Relaxed structures: Fm-3m Au(100) on F-43m BP(100)

5 cells of Au(100) on 4 of BP(100), with [031] along [01-1]; the film is strained by −1.5% and −1.5% in the plane and +2.3% along its normal. The learned potential PET-MAD placed the film on the substrate, for up to three pairs of terminations. DFT then relaxed up to 6 Å on each side of the interface, with the rest of the substrate held and the rest of the film rigid, and the same atoms of each slab alone.

The interface (Au30B40P40), relaxed in r2SCAN+rVV10:
110
Lattice="0 6.4021 0 -6.4021 0 0 0 0 48" pbc="T T F"
B -3.207 3.197 7.113
B -0.006 6.398 7.113
P -3.199 1.452 7.39
P -0.001 1.741 7.388
P -6.4 4.653 7.39
P -3.202 4.942 7.388
B -4.802 1.599 8.583
B -1.598 1.602 8.586
B -4.799 4.803 8.586
B -1.601 4.8 8.583
P -4.797 0 9.729
P -1.602 0 9.728
P -4.803 3.201 9.728
P -1.596 3.201 9.729
B -3.2 0.001 10.854
B 0 0 10.853
B -6.401 3.202 10.854
B -3.201 3.201 10.853
P -3.201 1.601 11.984
P 0 1.601 11.984
P -3.201 4.802 11.984
P 0 4.802 11.984
B -4.802 1.601 13.116
B -1.601 1.601 13.116
B -4.802 4.802 13.116
B -1.601 4.802 13.116
P -4.802 0 14.248
P -1.601 0 14.248
P -4.802 3.201 14.248
P -1.601 3.201 14.248
B -3.201 0 15.38
B 0 0 15.38
B -3.201 3.201 15.38
B 0 3.201 15.38
P -3.201 1.601 16.511
P 0 1.601 16.511
P -3.201 4.802 16.511
P 0 4.802 16.511
B -4.802 1.601 17.643
B -1.601 1.601 17.643
B -4.802 4.802 17.643
B -1.601 4.802 17.643
P -4.802 0 18.775
P -1.601 0 18.775
P -4.802 3.201 18.775
P -1.601 3.201 18.775
B -3.201 0 19.907
B 0 0 19.907
B -3.201 3.201 19.907
B 0 3.201 19.907
P -3.201 1.601 21.038
P 0 1.601 21.038
P -3.201 4.802 21.038
P 0 4.802 21.038
B -4.802 1.601 22.17
B -1.601 1.601 22.17
B -4.802 4.802 22.17
B -1.601 4.802 22.17
P -4.803 0.002 23.301
P -4.803 3.204 23.304
P -1.599 3.198 23.304
P -1.598 6.399 23.301
B -3.201 0 24.428
B 0 0 24.437
B -3.2 3.201 24.434
B 0 3.201 24.442
P -6.392 1.6 25.574
P -3.192 1.594 25.562
P -3.209 4.807 25.562
P -0.009 4.801 25.574
B -4.786 1.537 26.708
B -1.589 1.661 26.705
B -4.813 4.738 26.706
B -1.614 4.864 26.71
P -1.663 0.08 27.828
P -4.747 3.13 27.833
P -1.654 3.27 27.832
P -4.734 6.321 27.824
B 0 3.196 28.825
B -3.2 6.4 28.926
Au -6.395 0.02 29.532
Au -3.845 1.371 30.434
Au -1.22 2.401 30.417
Au -5.197 4.013 30.413
Au -2.565 5.027 30.435
Au -1.887 0.628 32.501
Au -5.755 1.893 32.473
Au -3.204 3.199 32.519
Au -0.653 4.507 32.476
Au -4.518 5.771 32.504
Au -3.853 1.275 34.586
Au -1.282 2.562 34.592
Au -5.123 3.834 34.591
Au -2.552 5.123 34.586
Au -0.002 6.4 34.599
Au -1.923 0.637 36.684
Au -5.764 1.917 36.684
Au -3.203 3.198 36.684
Au -0.642 4.478 36.684
Au -4.483 5.758 36.684
Au -3.847 1.271 38.803
Au -1.286 2.551 38.803
Au -5.128 3.831 38.803
Au -2.567 5.112 38.803
Au -0.006 6.392 38.803
Au -1.926 0.631 40.904
Au -5.767 1.912 40.904
Au -3.206 3.192 40.904
Au -0.646 4.472 40.904
Au -4.487 5.753 40.904

The strained slab of Fm-3m Au(100) alone (Au30), relaxed in r2SCAN+rVV10:
30
Lattice="0 6.4021 0 -6.4021 0 0 0 0 24" pbc="T T F"
Au -3.836 1.274 6.815
Au -1.276 2.554 6.815
Au -5.117 3.835 6.815
Au -2.556 5.115 6.815
Au -6.397 6.396 6.815
Au -1.917 0.634 8.878
Au -5.758 1.914 8.878
Au -3.197 3.195 8.878
Au -0.636 4.475 8.878
Au -4.478 5.756 8.878
Au -3.839 1.274 10.968
Au -1.278 2.555 10.968
Au -5.12 3.835 10.968
Au -2.559 5.116 10.968
Au -6.4 6.396 10.968
Au -1.92 0.634 13.053
Au -5.761 1.914 13.053
Au -3.2 3.195 13.053
Au -0.639 4.475 13.053
Au -4.481 5.756 13.053
Au -3.844 1.268 15.171
Au -1.284 2.548 15.171
Au -5.125 3.829 15.171
Au -2.564 5.109 15.171
Au -0.003 6.389 15.171
Au -1.923 0.628 17.273
Au -5.765 1.909 17.273
Au -3.204 3.189 17.273
Au -0.643 4.47 17.273
Au -4.484 5.75 17.273
